Relaxed crystal structures

MoOsB2 (Pmc21), relaxed in r2SCAN:
{"group": "Pmc2_1", "cell": {"a": 2.95, "b": 4.5, "c": 6.079}, "sites": [["Mo", "2a", 0, 0.8735, 0.177], ["Os", "2b", 0.5, 0.6335, 0.8147], ["B", "2a", 0, 0.3709, 0.0275], ["B", "2b", 0.5, 0.1655, 0.97]]}

MoOsB2 (P-6m2), relaxed in r2SCAN:
{"group": "P-6m2", "cell": {"a": 2.897, "c": 5.927}, "sites": [["Os", "1a", 0, 0, 0], ["Mo", "1b", 0, 0, 0.5], ["B", "2h", "1/3", "2/3", 0.2365]]}

WMoB2 (Pmc21), relaxed in r2SCAN:
{"group": "Pmc2_1", "cell": {"a": 3.071, "b": 4.514, "c": 5.976}, "sites": [["Mo", "2a", 0, 0.8614, 0.177], ["W", "2b", 0.5, 0.6359, 0.8192], ["B", "2a", 0, 0.3507, 0.0321], ["B", "2b", 0.5, 0.1486, 0.9654]]}

MoRhSi2 (P21), relaxed in r2SCAN:
{"group": "P2_1", "cell": {"a": 4.836, "b": 4.695, "c": 4.835, "beta": 89.77}, "sites": [["Mo", "2a", 0.1247, 0.137, 0.8925], ["Rh", "2a", 0.3673, 0.8705, 0.3875], ["Si", "2a", 0.8344, 0.8449, 0.5869], ["Si", "2a", 0.637, 0.1599, 0.0822]]}

MoReIr2 (Pmm2), relaxed in r2SCAN:
{"group": "Pmm2", "cell": {"a": 4.396, "b": 2.739, "c": 4.813}, "sites": [["Mo", "1b", 0, 0.5, 0.825], ["Re", "1d", 0.5, 0.5, 0.1591], ["Ir", "1a", 0, 0, 0.3172], ["Ir", "1c", 0.5, 0, 0.6596]]}

MoReP2 (Pmc21), relaxed in revTPSS:
{"group": "Pmc2_1", "cell": {"a": 3.107, "b": 6.224, "c": 5.711}, "sites": [["Mo", "2a", 0, 0.9446, 0.012], ["Re", "2b", 0.5, 0.5574, 0.986], ["P", "2a", 0, 0.3144, 0.1849], ["P", "2b", 0.5, 0.1922, 0.8166]]}

PtMoN2 (P-6m2), relaxed in r2SCAN:
{"group": "P-6m2", "cell": {"a": 2.889, "c": 6.399}, "sites": [["Pt", "1a", 0, 0, 0], ["Mo", "1d", "1/3", "2/3", 0.5], ["N", "2g", 0, 0, 0.313]]}

CuMoN2 (P-6m2), relaxed in r2SCAN:
{"group": "P-6m2", "cell": {"a": 2.929, "c": 6.041}, "sites": [["Cu", "1a", 0, 0, 0], ["Mo", "1d", "1/3", "2/3", 0.5], ["N", "2g", 0, 0, 0.304]]}

NiMoN2 (P-6m2), relaxed in r2SCAN:
{"group": "P-6m2", "cell": {"a": 2.901, "c": 5.996}, "sites": [["Ni", "1a", 0, 0, 0], ["Mo", "1d", "1/3", "2/3", 0.5], ["N", "2g", 0, 0, 0.3016]]}

MoRe2C (P-3m1), relaxed in revTPSS:
{"group": "P-3m1", "cell": {"a": 2.821, "c": 14.457}, "sites": [["Re", "2d", "1/3", "2/3", 0.0746], ["C", "2d", "2/3", "1/3", 0.1698], ["Mo", "2d", "1/3", "2/3", 0.2694], ["Re", "2d", "2/3", "1/3", 0.4266]]}

MoIrPt2 (C2/m), relaxed in r2SCAN:
{"group": "C2/m", "cell": {"a": 4.795, "b": 8.289, "c": 18.102, "beta": 95.47}, "sites": [["Ir", "4i", 0.1967, 0, 0.0666], ["Pt", "8j", 0.1932, 0.3363, 0.0638], ["Mo", "4i", 0.5605, 0, 0.1853], ["Ir", "8j", 0.5658, 0.3383, 0.1883], ["Mo", "4i", 0.9474, 0, 0.3104], ["Pt", "8j", 0.9415, 0.3363, 0.3101], ["Mo", "4i", 0.308, 0, 0.4366], ["Pt", "8j", 0.3101, 0.3363, 0.437]]}

MoIrPt2 (I4/mmm), relaxed in r2SCAN:
{"group": "I4/mmm", "cell": {"a": 3.856, "c": 8.043}, "sites": [["Mo", "2a", 0, 0, 0], ["Ir", "2b", 0, 0, 0.5], ["Pt", "4d", 0, 0.5, 0.25]]}
